Relaxed structures: amorphous SiO2/HfO2 with an oxide layer of 75% Al and 25% Ra

Each slab has the added oxide between SiO2 below and HfO2 above. Learned potentials melted, quenched and relaxed it. DFT then relaxed only its middle, for up to 12 steps.

A slab (Al6Hf24O107Ra2Si24), relaxed in r2SCAN:
163
Lattice="10.5 0 0 0 10.5 0 0 0 29" pbc="T T F"
O 7.487 4.775 5.289
O 4.785 4.361 5.399
O 6.222 2.207 5.561
O 9.976 4.324 5.723
O 2.153 3.563 5.758
Si 6.265 3.812 5.847
O 9.567 6.902 5.754
O 0.274 1.742 6.048
O 1.538 8.068 5.974
Si 8.825 5.439 6.052
O 9.984 9.557 6.143
O 6.051 10.086 6.121
O 8.296 1.01 6.215
Si 0.625 3.317 6.293
Si 3.409 4.463 6.281
O 2.889 5.972 6.303
O 4.306 8.141 6.378
Si 6.728 1.001 6.545
Si 10.488 8.053 6.492
Si 9.77 0.587 6.636
Si 2.859 7.511 6.743
Si 5.507 8.925 7.124
O 6.395 3.799 7.468
O 8.242 5.737 7.538
O 6.797 7.999 7.562
O 0.604 3.731 7.847
O 3.838 4.085 7.815
O 0.049 7.833 8.144
O 9.853 0.628 8.243
O 6.477 1.127 8.173
O 2.609 7.785 8.327
Si 7.15 6.618 8.356
O 4.895 9.647 8.443
Si 5.287 4.387 8.477
O 5.663 5.964 8.544
O 2.089 1.752 8.726
Si 1.306 3.101 9.15
Si 1.337 8.262 9.131
Si 5.559 0.307 9.298
O 1.715 9.823 9.447
Si 9.559 1.359 9.714
Si 2.586 0.661 9.824
O 7.799 6.95 9.755
O 4.199 0.975 9.862
O 10.494 2.659 9.956
O 4.953 3.964 10.025
O 2.22 4.047 10.068
O 8.087 1.944 10.299
O 1.536 7.392 10.488
O 6.23 9.986 10.533
Si 3.601 4.201 10.935
O 9.781 0.607 11.192
O 2.155 1.005 11.33
O 4.099 8.274 11.261
Si 7.87 6.824 11.355
O 3.485 5.738 11.486
Si 2.843 7.243 11.515
Si 5.583 8.938 11.638
O 7.492 5.273 11.751
O 9.362 7.215 11.752
Si 8.636 1.633 11.856
O 6.683 7.79 11.935
O 3.6 3.088 12.122
O 9.117 3.225 12.548
Si 2.632 1.851 12.629
Al 0.206 7.092 12.807
O 1.959 7.531 12.857
Si 7.786 4.332 13.031
O 5.343 9.802 12.954
O 7.851 1.006 13.051
O 1.335 2.488 13.297
O 0.363 5.397 13.436
Al 0.142 3.642 13.532
O 6.7 3.321 13.564
O 3.289 0.775 13.663
Si 4.639 0.024 14.209
O 8.26 5.318 14.219
O 9.978 7.626 14.374
Al 7.063 1.771 14.452
O 5.535 1.124 14.906
Al 9.812 5.789 14.896
O 10.145 3.771 15.223
O 4.368 9.324 15.297
O 7.934 0.051 15.49
Ra 2.055 8.031 15.592
Hf 8.884 8.888 15.775
O 7.08 7.941 15.901
O 7.616 2.498 16.047
Al 5.435 8.33 16.349
O 0.172 9.69 16.349
Al 9.284 2.911 16.454
O 9.92 6.312 16.567
Ra 7.022 5.38 16.726
O 4.626 6.838 16.897
Hf 7.356 0.73 17.374
O 9.477 1.471 17.421
O 5.472 1.449 17.837
O 9.297 4.041 17.833
O 5.469 9.372 17.817
O 8.582 9.453 17.83
O 2.135 1.432 17.909
O 5.158 4.186 17.98
O 1.992 4.26 17.954
O 1.966 6.74 17.979
O 2.276 9.424 17.995
Hf 0.491 0.222 18.079
Hf 0.316 5.503 18.22
Hf 3.679 5.526 18.289
Hf 3.845 0.369 18.387
O 7.227 7.136 19.084
O 7.497 1.75 19.167
Hf 5.648 2.931 19.427
O 10.444 7.078 19.41
Hf 2.037 2.892 19.496
Hf 2.004 8.14 19.484
Hf 8.786 8.326 19.509
O 0.276 1.786 19.637
Hf 9.066 2.937 19.563
O 3.894 7.069 19.608
Hf 5.613 8.24 19.552
O 3.83 1.824 19.768
O 0.283 9.552 19.798
O 7.286 4.136 19.987
O 0.269 4.35 19.974
O 3.637 4.365 20.01
O 3.831 9.597 19.989
O 7.182 9.528 20.072
O 2.004 3.148 21.626
O 5.506 3.145 21.625
O 9.001 3.147 21.624
O 2.008 8.398 21.63
O 5.502 8.396 21.624
O 9.003 8.396 21.627
O 2.004 0.426 21.823
O 5.502 0.425 21.823
O 9.004 0.423 21.821
O 2.005 5.676 21.821
O 5.504 5.674 21.819
O 9.005 5.675 21.821
Hf 0.253 4.563 22.108
Hf 3.754 4.562 22.107
Hf 7.253 4.562 22.108
Hf 0.254 9.813 22.111
Hf 3.753 9.811 22.112
Hf 7.252 9.812 22.109
Hf 2.004 1.899 23.211
Hf 5.503 1.899 23.212
Hf 9.002 1.9 23.209
Hf 2.006 7.147 23.213
Hf 5.504 7.148 23.209
Hf 9.004 7.148 23.212
O 0.253 0.754 23.636
O 3.752 0.752 23.638
O 7.254 0.753 23.634
O 0.251 3.195 23.582
O 3.755 3.194 23.583
O 7.254 3.196 23.585
O 0.255 6.002 23.635
O 3.755 6.001 23.634
O 7.254 6.003 23.633
O 0.253 8.444 23.587
O 3.757 8.443 23.589
O 7.251 8.445 23.584

A slab (Al6Hf24O107Ra2Si24), relaxed in r2SCAN:
163
Lattice="10.5 0 0 0 10.5 0 0 0 29" pbc="T T F"
O 8.751 1.072 5.263
O 0.899 1.515 5.38
O 9.747 3.645 5.471
O 7.981 8.925 5.541
O 6.188 0.344 5.741
O 9.071 6.394 5.747
O 3.649 1.097 5.795
Si 9.928 2.061 5.851
Si 7.746 10.481 5.98
O 7.373 4.471 6.119
Si 8.949 4.845 6.252
Si 2.13 1.106 6.378
Si 8.864 7.868 6.422
O 10.311 8.581 6.501
Si 5.07 1.144 6.593
O 5.533 2.681 6.759
O 1.906 10.106 6.955
Si 6.373 3.944 7.27
O 9.815 1.931 7.48
O 2.064 2.247 7.512
O 8.029 0.079 7.586
O 5.334 5.141 7.611
Si 0.784 9.171 7.638
O 9.45 4.824 7.809
O 8.181 7.773 7.907
O 4.922 0.519 8.093
O 1.421 7.861 8.324
Si 9.256 0.728 8.419
O 7.304 3.575 8.564
O 10.433 10.126 8.65
O 3.167 4.187 8.76
Si 4.35 5.271 8.879
Si 2.384 2.801 8.975
O 3.718 6.763 8.959
O 6.001 8.412 8.959
Si 8.367 4.768 9.09
Si 5.055 9.777 9.183
Si 7.485 7.848 9.335
Si 2.658 7.871 9.399
O 3.512 9.246 9.413
O 0.921 2.887 9.65
O 7.664 6.193 9.648
O 8.694 1.016 9.905
O 3.339 1.833 9.865
O 9.137 4.153 10.353
O 4.874 4.984 10.426
O 8.216 8.886 10.479
O 5.741 10.384 10.458
Si 0.128 3.718 10.769
O 1.939 7.566 10.824
O 1.005 5.056 10.921
Si 8.558 10.416 11.103
Si 3.34 1.746 11.49
O 1.952 0.976 11.833
Si 4.128 4.699 11.849
Si 1.59 6.297 11.764
O 3.252 3.327 11.938
O 9.974 0.055 11.952
O 10.473 2.735 12.054
Al 5.747 10.358 12.18
O 7.503 0.465 12.261
O 4.505 1.07 12.315
Si 0.502 1.241 12.43
O 3.039 5.823 12.372
O 5.696 8.669 12.747
O 0.491 6.594 12.89
O 5.183 4.664 13.042
O 7.338 6.425 13.268
O 7.542 3.198 13.632
Al 6.757 4.732 13.739
Al 7.59 1.497 13.834
Si 6.595 7.831 13.764
Hf 9.48 7.239 14.004
O 0.658 1.256 14.06
O 7.942 8.687 14.179
O 6.066 0.575 14.338
O 3.22 0.814 14.736
O 0.123 8.641 14.68
O 8.562 0.613 15.035
Si 4.737 0.835 15.322
Si 1.75 1.255 15.312
Ra 3.692 4.523 15.349
O 5.925 7.786 15.277
Al 9.994 10.109 15.433
O 6.42 5.121 15.471
O 9.159 6.048 15.469
O 5.06 2.283 15.992
Hf 7.066 9.795 16.046
O 1.06 0.079 16.17
O 1.938 2.616 16.151
Al 8.009 4.96 16.227
O 4.979 10.092 16.313
O 8.425 3.365 16.63
Ra 2.181 8.234 16.694
O 9.058 9.268 16.71
Al 5.943 6.94 16.883
O 4.321 6.454 17.447
O 7.468 6.046 17.633
O 6.833 8.422 17.61
O 6.985 0.737 17.7
O 0.09 6.839 17.932
Hf 5.377 2.277 18.025
O 0.297 3.953 17.974
O 3.543 1.215 18.057
O 0.162 1.447 18.126
Hf 8.841 7.759 18.074
O 3.956 3.791 18.167
Hf 1.948 2.679 18.31
Hf 9.089 2.765 18.34
O 6.782 3.497 18.762
O 1.813 9.496 19.067
Hf 3.658 5.538 19.338
Hf 0.323 5.413 19.394
O 8.925 9.328 19.372
Hf 0.116 0.057 19.523
O 5.215 9.318 19.548
Hf 6.957 10.265 19.488
Hf 7.288 5.223 19.575
Hf 3.557 10.415 19.55
O 2.036 4.213 19.658
O 9.079 4.219 19.734
O 5.465 1.336 19.9
O 8.832 1.337 19.942
O 5.487 6.183 19.945
O 2.064 6.673 19.856
O 8.808 6.701 19.907
O 1.887 1.408 20.008
O 0.174 0.207 21.591
O 3.675 0.202 21.588
O 7.179 0.2 21.589
O 3.673 5.45 21.593
O 0.181 5.457 21.596
O 7.175 5.451 21.591
O 0.177 2.735 21.782
O 3.676 2.728 21.785
O 7.178 2.727 21.785
O 0.178 7.983 21.785
O 3.676 7.976 21.787
O 7.178 7.977 21.785
Hf 1.924 1.616 22.071
Hf 5.426 1.614 22.072
Hf 8.928 1.615 22.074
Hf 1.926 6.864 22.079
Hf 5.426 6.863 22.076
Hf 8.929 6.866 22.075
Hf 0.178 4.2 23.177
Hf 3.676 4.199 23.176
Hf 7.177 4.199 23.174
Hf 7.179 9.45 23.174
Hf 0.178 9.453 23.175
Hf 3.678 9.45 23.173
O 1.925 0.245 23.543
O 5.426 0.243 23.545
O 8.925 0.243 23.549
O 5.425 5.492 23.549
O 8.924 5.493 23.546
O 1.925 3.051 23.6
O 5.427 3.051 23.599
O 8.929 3.051 23.602
O 1.927 5.494 23.555
O 1.927 8.304 23.603
O 5.427 8.302 23.599
O 8.928 8.302 23.602

A slab (Al6Hf24O107Ra2Si24), relaxed in r2SCAN:
163
Lattice="10.5 0 0 0 10.5 0 0 0 30" pbc="T T F"
O 8.5 3.417 5.437
O 6.526 1.433 5.956
Si 7.221 2.867 6.357
O 3.839 0.305 6.525
O 5.876 3.805 6.57
Si 9.366 3.855 6.827
Si 5.399 0.698 6.922
O 0.466 3.497 7.047
O 9.153 5.465 6.979
O 6.089 9.77 7.19
O 1.533 9.385 7.376
Si 2.679 0.043 7.673
O 8.234 2.994 7.709
O 3.312 3.668 7.67
O 7.688 7.738 7.767
O 1.906 1.447 7.905
Si 4.943 3.433 7.88
Si 1.785 3.06 7.972
O 5.182 1.82 8.112
Si 8.811 6.591 8.1
O 10.291 7.312 8.292
Si 6.584 8.789 8.357
Si 1.046 8.331 8.555
O 2.461 7.602 8.999
O 5.242 8.067 8.98
O 3.459 9.999 9.019
O 5.672 4.279 9.06
O 8.081 5.749 9.297
O 7.314 9.8 9.406
O 1.367 3.552 9.468
Si 3.756 8.474 9.551
O 0.505 9.265 9.769
Si 6.909 4.864 9.905
O 7.8 3.721 10.608
O 6.738 1.412 10.722
Si 7.015 10.335 10.895
Si 1.363 3.796 11.053
O 6.21 5.686 11.093
O 3.783 8.061 11.13
Si 0.638 9.826 11.285
O 2.01 5.207 11.415
O 10.33 0.757 11.475
O 2.253 2.55 11.566
Si 7.201 2.652 11.605
O 5.731 9.739 11.643
O 8.19 7.305 11.824
O 2.098 10.349 11.755
O 10.423 3.747 11.863
O 8.153 10.157 12.034
Si 6.937 6.44 12.307
O 0.11 8.768 12.347
Si 2.547 1.253 12.423
O 4.143 1.126 12.459
Si 9.181 0.764 12.593
O 8.407 2.216 12.645
O 6.115 3.246 12.612
Si 4.152 7.747 12.695
Al 9.511 7.601 12.928
Al 1.807 5.752 13.04
O 5.683 7.196 12.993
Si 5.019 10.377 12.973
O 0.058 6.179 13.312
O 3.12 6.771 13.424
O 7.679 5.465 13.508
O 4.131 9.159 13.527
Hf 9.707 4.335 13.57
O 2.018 1.579 13.97
O 1.611 4.215 14.005
O 9.602 0.5 14.126
O 5.915 0.56 14.126
Hf 5.964 2.569 14.422
O 8.613 7.83 14.481
O 4.085 3.029 14.626
Si 2.463 2.99 14.679
O 9.491 2.937 14.968
Al 7.668 6.406 15.117
Si 9.033 1.219 15.499
O 7.489 1.816 15.707
O 8.916 5.338 15.841
O 6.462 3.992 15.893
O 6.161 6.9 15.941
O 0.458 8.38 15.921
Al 9.26 8.663 15.894
O 3.164 8.2 16.121
O 2.297 3.092 16.318
O 8.651 10.226 16.275
O 1.236 5.457 16.448
Al 4.446 7.102 16.472
O 3.932 5.322 16.694
Hf 8.419 3.556 16.77
Si 1.765 8.504 16.867
O 9.645 1.726 16.979
Si 2.42 4.579 17.027
O 8.634 7.518 17.118
Al 5.442 4.44 17.247
Ra 4.349 0.64 17.433
Hf 10.284 6.258 17.599
O 1.89 9.981 17.595
Hf 6.843 7.225 18.119
O 1.444 7.467 18.077
O 4.903 7.607 18.117
O 9.712 4.35 18.21
O 6.669 5.25 18.233
Hf 8.423 0.548 18.27
O 4.968 3.127 18.267
O 6.741 9.86 18.27
O 7.772 2.564 18.591
O 2.397 4.442 18.621
O 9.742 9.576 18.674
Hf 0.958 0.156 19.274
O 2.462 1.473 19.51
O 9.948 6.646 19.542
O 9.97 1.502 19.609
O 7.37 7.776 19.907
O 5.869 1.197 20.023
Hf 6.126 3.102 20.001
Hf 9.535 3.413 20.027
Ra 3.079 7.076 20.126
Hf 2.632 3.265 20.226
Hf 6.188 9.696 20.25
Hf 9.389 8.34 20.307
O 0.841 4.045 20.741
O 4.393 4.112 20.731
O 0.795 9.361 20.722
O 4.341 9.399 20.741
O 7.817 4.068 20.756
O 8.098 9.978 20.818
O 2.611 2.97 22.414
O 6.108 2.974 22.417
O 9.614 2.978 22.412
O 2.613 8.222 22.405
O 6.112 8.225 22.409
O 9.612 8.227 22.413
O 2.614 0.248 22.607
O 6.114 0.253 22.602
O 9.614 0.254 22.599
O 2.612 5.496 22.601
O 6.114 5.5 22.604
O 9.611 5.504 22.61
Hf 0.859 4.385 22.896
Hf 4.362 4.381 22.895
Hf 7.863 4.388 22.898
Hf 0.863 9.636 22.891
Hf 4.364 9.635 22.891
Hf 7.864 9.636 22.892
Hf 2.613 1.719 23.998
Hf 6.114 1.719 23.997
Hf 9.614 1.721 23.994
Hf 2.613 6.969 23.989
Hf 6.113 6.972 23.992
Hf 9.613 6.974 23.998
O 0.861 0.571 24.42
O 4.366 0.572 24.419
O 7.864 0.571 24.42
O 0.859 3.013 24.37
O 4.358 3.014 24.374
O 7.865 3.012 24.368
O 0.865 5.823 24.421
O 4.363 5.823 24.415
O 7.86 5.824 24.426
O 0.865 8.264 24.364
O 4.362 8.264 24.363
O 7.862 8.266 24.366

A slab (Al6Hf24O107Ra2Si24), relaxed in r2SCAN:
163
Lattice="10.5 0 0 0 10.5 0 0 0 29" pbc="T T F"
O 1.021 2.878 5.316
O 8.848 3.365 5.295
O 9.662 0.844 5.446
O 8.934 8.699 5.443
O 3.728 3.622 5.481
O 1.872 5.429 5.502
O 8.555 5.945 5.525
O 5.6 1.878 5.784
Si 10.038 2.383 5.835
O 6.349 4.383 5.777
Si 2.183 3.877 5.911
Si 7.954 4.515 6.042
O 3.03 7.819 6.13
Si 5.149 3.364 6.229
Si 9.135 7.288 6.244
Si 8.817 10.15 6.178
O 4.617 9.996 6.298
O 7.244 10.468 6.294
O 0.26 7.228 6.422
Si 1.817 6.752 6.457
Si 5.798 0.552 6.674
Si 4.233 8.568 6.964
O 5.679 7.827 7.16
O 10.024 2.492 7.463
O 2.139 3.711 7.532
O 8.223 7.359 7.603
O 8.171 4.303 7.657
O 9.385 9.998 7.679
O 4.959 3.397 7.857
O 2.187 6.271 7.969
O 5.723 0.973 8.256
Si 6.803 7.678 8.329
Si 9.48 3.697 8.405
O 0.044 4.913 8.508
O 3.749 8.803 8.479
O 1.15 9.013 8.476
Si 1.66 4.864 8.564
Si 4.96 2.242 8.95
Si 10.202 9.527 8.96
O 6.952 9.023 9.249
O 6.421 6.412 9.254
O 3.521 1.646 9.411
Si 2.475 8.801 9.46
O 9.043 3.139 9.882
O 0.07 0.19 10.014
O 2.409 4.81 9.987
O 9.319 8.532 10.01
O 5.564 3.027 10.217
O 2.258 7.466 10.347
O 2.803 9.925 10.605
Si 7.786 8.824 10.654
Si 6.072 6.427 10.828
Si 3.394 0.918 10.853
Si 2.891 6.086 10.891
O 4.485 6.298 11.016
O 6.768 7.791 11.415
Si 8.768 2.822 11.479
O 4.841 1.037 11.638
O 6.801 5.266 11.643
O 2.334 1.714 11.753
Si 5.662 2.502 11.756
O 8.154 9.88 11.824
O 7.267 2.306 11.909
Hf 10.164 10.263 11.881
O 9.725 1.692 12.074
O 9.033 4.213 12.31
O 2.3 5.744 12.328
O 4.991 3.43 12.874
Si 7.881 5.205 12.854
O 0.176 8.497 12.935
Si 1.815 1.856 13.27
O 1.257 3.394 13.338
O 8.464 6.662 13.261
O 0.933 0.464 13.469
Si 1.859 4.887 13.59
O 7.057 4.606 14.142
Al 9.966 7.061 14.103
O 0.747 5.78 14.347
Al 5.162 4.394 14.367
O 2.876 1.734 14.478
O 3.156 4.732 14.592
Hf 1.26 9.233 14.692
Ra 7.471 9.348 14.807
O 2.801 8.066 14.927
O 5.309 6.072 15.226
O 10.031 8.417 15.29
O 9.238 5.895 15.592
O 5.02 3.299 15.788
Hf 3.032 3.042 15.938
Hf 7.283 5.748 15.921
Al 0.3 5.367 16.246
Hf 3.501 6.736 16.312
O 1.213 10.341 16.325
O 1.051 3.642 16.354
O 1.588 6.381 16.86
O 7.359 7.514 16.87
O 8.376 10.081 17.238
O 7.195 4.507 17.363
O 3.843 4.931 17.407
O 3.416 2.057 17.636
O 4.099 8.076 17.656
Al 0.193 3.187 17.833
Hf 10.457 10.152 17.77
O 9.911 4.763 17.922
O 9.667 1.723 17.951
O 6.236 1.905 17.998
Hf 5.093 3.502 18.092
O 10.001 8.366 18.416
Hf 7.656 0.824 18.607
Hf 7.989 8.147 18.619
O 6.58 9.656 19.073
Hf 8.215 4.754 19.156
O 1.045 0.398 19.299
O 1.061 2.874 19.337
Hf 4.794 8.665 19.414
Hf 2.769 1.607 19.458
O 6.201 4.439 19.537
Ra 1.136 6.52 19.501
O 6.295 7.164 19.475
O 8.749 6.559 19.832
Al 10.243 1.646 19.879
O 3.848 3.233 19.948
O 9.012 0.237 20.003
O 8.901 3.102 20.01
O 3.739 10.347 19.98
Al 5.337 5.825 20.072
O 3.874 6.837 20.101
O 5.079 1.63 21.706
O 10.326 1.627 21.686
O 5.077 5.129 21.705
O 10.326 5.122 21.69
O 5.079 8.624 21.704
O 10.327 8.628 21.688
O 2.551 1.626 21.893
O 7.798 1.623 21.89
O 2.552 5.123 21.896
O 7.797 5.125 21.884
O 2.553 8.628 21.895
O 7.798 8.623 21.881
Hf 3.669 3.374 22.191
Hf 8.915 3.375 22.168
Hf 3.67 6.876 22.189
Hf 8.917 6.874 22.168
Hf 3.667 10.377 22.188
Hf 8.915 10.374 22.167
Hf 1.074 1.624 23.276
Hf 6.333 1.622 23.288
Hf 1.078 5.121 23.278
Hf 6.334 5.124 23.285
Hf 1.078 8.625 23.276
Hf 6.335 8.621 23.283
O 10.284 3.374 23.643
O 10.285 6.875 23.642
O 10.282 10.38 23.642
O 2.226 3.372 23.712
O 5.039 3.378 23.665
O 7.482 3.375 23.701
O 2.224 6.874 23.705
O 5.038 6.876 23.665
O 7.483 6.874 23.699
O 2.223 10.375 23.709
O 5.038 10.377 23.66
O 7.481 10.368 23.701

A slab (Al6Hf24O107Ra2Si24), relaxed in r2SCAN:
163
Lattice="10.5 0 0 0 10.5 0 0 0 29" pbc="T T F"
O 0.058 4.29 5.241
O 0.013 8.662 5.233
O 9.067 2.102 5.349
O 8.322 10.027 5.312
O 1.52 6.485 5.484
O 8.272 7.332 5.507
O 6.614 1.457 5.63
O 2.605 4.09 5.606
O 2.578 8.879 5.573
O 8.034 4.657 5.703
Si 9.26 3.594 5.91
Si 9.034 8.709 5.882
Si 8.101 0.973 5.985
Si 1.323 4.971 5.981
Si 1.286 8.006 5.961
O 4.821 10.1 5.996
O 4.25 2.17 6.09
O 4.728 7.453 6.127
O 4.949 4.838 6.428
Si 3.943 8.838 6.423
Si 5.319 1.043 6.486
Si 3.852 3.66 6.518
Si 8.076 6.075 6.51
Si 5.199 6.271 7.133
O 6.773 6.34 7.394
O 9.481 3.463 7.527
O 9.126 8.83 7.507
O 8.233 0.871 7.608
O 1.112 4.947 7.609
O 9.29 6.03 7.592
O 1.049 8.034 7.574
O 3.565 8.89 8.002
O 5.707 0.946 8.076
O 3.523 3.583 8.078
Si 10.117 4.784 8.231
Si 10.39 8.672 8.509
O 4.507 6.543 8.58
O 0.076 10.255 8.72
Si 7.152 0.854 8.827
O 1.491 1.993 8.855
Si 2.597 3.247 9.338
Si 0.964 0.701 9.631
Si 3.193 8.97 9.59
O 7.73 2.108 9.723
O 10.143 4.5 9.808
O 2.45 4.826 9.837
O 7.301 10.093 9.832
Si 3.519 6.114 9.884
O 10.212 7.863 9.886
O 2.635 7.502 10.006
O 2.145 10.166 10.068
O 4.483 9.327 10.499
O 3.32 2.483 10.55
O 10.359 1.374 10.664
Si 8.866 1.953 10.857
O 4.431 5.883 11.153
Si 9.877 4.664 11.411
Si 9.709 7.603 11.403
Si 7.582 9.931 11.423
O 9.125 6.092 11.512
O 8.589 8.732 11.726
O 8.874 3.33 11.757
O 8.221 0.889 11.955
Si 4.675 9.79 12.042
Si 3.824 2.37 12.085
O 4.322 0.842 12.258
O 6.291 9.709 12.293
O 5.038 3.371 12.437
O 0.594 4.471 12.395
Al 4.94 5.159 12.631
O 0.324 7.75 12.562
O 6.48 5.693 13.146
O 2.668 2.617 13.174
O 4.047 8.84 13.155
Al 1.206 3.397 13.656
Hf 8.668 2.226 13.863
O 0.025 2.147 13.986
O 3.772 5.282 14.017
Si 10.48 7.749 14.163
Al 7.239 6.527 14.386
O 8.938 7.154 14.393
O 6.569 8.175 14.702
Al 4.851 8.714 14.679
O 10.211 9.248 14.733
O 7.947 0.682 14.793
O 8.295 3.742 14.967
O 1.148 7.088 15.047
O 1.36 4.241 15.221
Hf 8.258 9.288 15.178
Ra 4.794 2.924 15.303
O 5.089 10.281 15.438
Hf 2.748 5.909 15.526
O 4.074 7.57 15.797
O 6.839 5.827 15.976
Al 7.852 4.449 16.501
O 4.068 5.172 17.022
O 8.459 8.898 17.035
Hf 0.625 3.847 17.107
O 2.273 2.7 17.301
O 6.874 3.278 17.315
Hf 5.369 6.684 17.287
Hf 5.2 10.361 17.358
O 9.222 4.923 17.548
O 1.621 5.574 17.534
O 4.708 1.762 17.662
Ra 0.655 8.234 17.702
O 10.025 2.342 17.817
O 3.242 9.912 17.941
O 7.019 0.463 18.137
O 5.804 8.613 18.279
O 6.598 6.023 18.595
O 3.861 7.063 18.822
Hf 3.036 1.976 18.897
Hf 6.348 2.298 18.887
Hf 7.954 9.194 18.98
Al 10.238 1.293 19.118
Hf 2.879 5.309 19.194
O 9.015 7.442 19.241
Hf 8.298 5.598 19.349
O 9.627 10.182 19.293
Hf 3.859 8.947 19.54
O 1.422 0.894 19.602
O 4.337 3.422 19.584
O 1.6 3.695 19.691
O 4.849 0.284 19.764
O 6.954 3.86 20.056
O 1.536 6.532 20.092
O 7.336 1.318 20.712
O 9.946 1.866 20.863
O 2.429 9.338 20.929
O 9.684 5.071 20.996
O 7.453 6.175 21.137
O 7.625 9.005 21.193
O 4.036 5.389 21.254
O 4.94 8.763 21.335
Hf 0.829 0.212 21.535
Hf 0.543 3.558 21.499
Hf 5.527 3.87 21.52
Hf 5.97 0.109 21.602
O 4.833 1.948 21.675
Hf 0.435 6.819 21.757
O 10.477 8.788 21.871
O 1.856 2.108 22.026
Hf 6.107 7.292 22.282
Hf 8.527 1.794 22.445
O 1.471 5.014 22.506
O 7.161 3.289 22.567
Hf 8.316 5.101 22.662
Hf 3.315 8.928 22.738
Hf 8.7 9.072 22.904
O 6.038 5.365 22.969
O 2.019 7.342 22.964
O 7.349 0.25 23.111
O 9.848 0.344 23.055
Hf 3.442 1.699 23.108
O 9.623 3.482 23.088
Hf 3.325 5.602 23.069
O 9.399 6.761 23.148
O 4.633 0.009 23.228
O 2.12 10.491 23.268
O 4.404 7.315 23.502
O 3.773 3.649 23.583
O 7.166 8.05 23.675

A slab (Al6Hf24O107Ra2Si24), relaxed in r2SCAN:
163
Lattice="10.5 0 0 0 10.5 0 0 0 29" pbc="T T F"
O 4.976 3.59 5.408
O 7.311 4.863 5.459
O 5.118 6.359 5.468
O 6.064 8.851 5.52
O 5.819 0.955 5.609
O 8.28 0.032 5.74
O 8.697 2.614 5.714
O 0.345 1.408 5.787
O 3.318 1.573 5.886
Si 5.746 4.946 5.924
O 3.46 8.271 6.123
Si 6.719 10.214 6.145
Si 4.845 2.131 6.16
O 9.864 5.05 6.217
Si 5.002 7.804 6.198
Si 9.296 1.217 6.29
Si 8.514 4.124 6.272
Si 1.825 1.175 6.464
O 1.703 10.051 6.47
O 1.164 7.209 6.675
Si 2.095 8.552 6.95
Si 0.31 5.913 7.249
O 5.679 4.941 7.557
O 5.481 2.404 7.67
O 1.847 2.175 7.752
O 7.958 3.794 7.768
O 5.318 7.782 7.798
O 6.62 9.999 7.782
O 9.252 0.925 7.92
O 1.253 4.799 7.981
Si 6.4 3.652 8.241
O 9.771 6.56 8.274
O 2.117 8.838 8.548
Si 1.799 3.466 8.73
Si 5.643 9.071 8.731
O 8.858 8.914 8.948
O 4.357 10.012 9.049
Si 9.036 0.057 9.251
O 3.181 4.091 9.435
Si 8.982 7.353 9.399
O 2.349 0.666 9.819
O 6.465 4.007 9.816
Si 2.893 9.658 9.792
O 7.654 6.511 9.899
O 7.747 0.692 9.995
O 0.969 2.83 10.023
O 4.955 6.097 10.023
O 10.287 0.378 10.203
O 2.262 6.426 10.214
O 6.175 8.865 10.266
Si 3.509 5.388 10.374
Si 6.428 5.527 10.422
Si 1.085 1.282 10.617
O 10.121 7.184 10.615
O 1.76 8.886 10.948
Si 1.3 7.369 11.093
O 3.878 9.605 11.441
Si 7.584 1.098 11.554
Si 5.507 9.564 11.61
O 5.917 0.735 11.806
O 7.827 2.609 11.893
O 3.667 5.183 11.969
O 6.407 5.233 12.085
O 1.435 1.001 12.163
O 9.241 5.026 12.183
Si 9.735 6.514 12.24
O 8.363 0.069 12.499
O 0.839 6.726 12.516
O 8.648 7.556 12.645
Al 2.533 10.207 12.722
Al 7.947 4.058 12.849
O 6.185 8.879 12.874
O 4.981 3.278 12.996
Si 4.917 4.856 12.959
Al 7.942 9.015 13.207
Al 5.092 1.614 13.273
O 3.78 0.537 13.673
O 2.024 8.904 13.724
O 4.858 5.618 14.353
O 7.915 3.692 14.487
O 5.813 1.421 14.81
O 8.55 9.155 14.804
Ra 8.957 1.359 15.207
Si 2.401 8.588 15.264
O 4.073 8.323 15.378
Hf 4.579 0.071 15.696
Al 4.919 6.757 15.727
O 1.648 7.314 15.881
O 6.632 7.085 16.009
Al 7.504 8.579 16
O 2.369 10.127 15.972
O 6.368 9.892 16.149
Ra 6.177 3.571 16.494
O 4.843 5.899 17.345
O 4.851 1.045 17.457
O 10.461 1.583 17.641
O 2.442 4.969 17.672
O 7.895 8.625 17.707
O 7.71 1.595 17.832
O 2.428 1.842 17.76
O 10.465 5.209 17.784
O 0.09 8.752 17.755
Hf 1.352 6.886 17.882
O 2.55 8.611 17.896
Hf 1.46 10.385 17.972
O 5.359 8.643 18.142
Hf 1.229 3.436 18.23
O 7.559 5.073 18.188
Hf 6.57 6.89 18.237
Hf 6.536 10.4 18.234
Hf 9.192 1.479 19.225
Hf 3.846 5.127 19.219
Hf 3.857 1.72 19.279
Hf 9.166 5.345 19.3
Hf 9.274 8.675 19.289
Hf 3.829 8.585 19.378
O 5.082 3.413 19.53
O 2.703 6.798 19.49
O 2.758 10.448 19.512
O 8.028 10.314 19.63
O 10.116 3.384 19.66
O 2.504 3.452 19.733
O 0.04 6.956 19.7
O 8.027 7.059 19.662
O 0.062 10.46 19.709
O 5.275 0.113 19.816
O 5.241 6.734 19.804
O 4.072 1.674 21.432
O 9.323 1.67 21.431
O 4.074 5.167 21.426
O 9.322 5.172 21.427
O 4.072 8.683 21.424
O 9.32 8.682 21.423
O 1.347 1.672 21.63
O 6.598 1.669 21.62
O 1.345 5.169 21.624
O 6.596 5.165 21.627
O 1.345 8.673 21.62
O 6.594 8.668 21.624
Hf 0.231 3.418 21.918
Hf 5.479 3.415 21.918
Hf 0.232 6.922 21.91
Hf 5.485 6.917 21.914
Hf 0.229 10.422 21.915
Hf 5.479 10.419 21.912
Hf 2.816 1.67 23.018
Hf 8.062 1.666 23.013
Hf 2.817 5.169 23.009
Hf 8.067 5.166 23.012
Hf 2.816 8.674 23.008
Hf 8.067 8.67 23.009
O 1.667 3.423 23.444
O 4.107 3.421 23.39
O 6.915 3.414 23.442
O 9.355 3.421 23.386
O 1.67 6.921 23.432
O 4.109 6.922 23.379
O 6.92 6.917 23.438
O 9.359 6.923 23.38
O 1.663 10.419 23.442
O 4.105 10.422 23.386
O 6.912 10.419 23.438
O 9.354 10.418 23.387
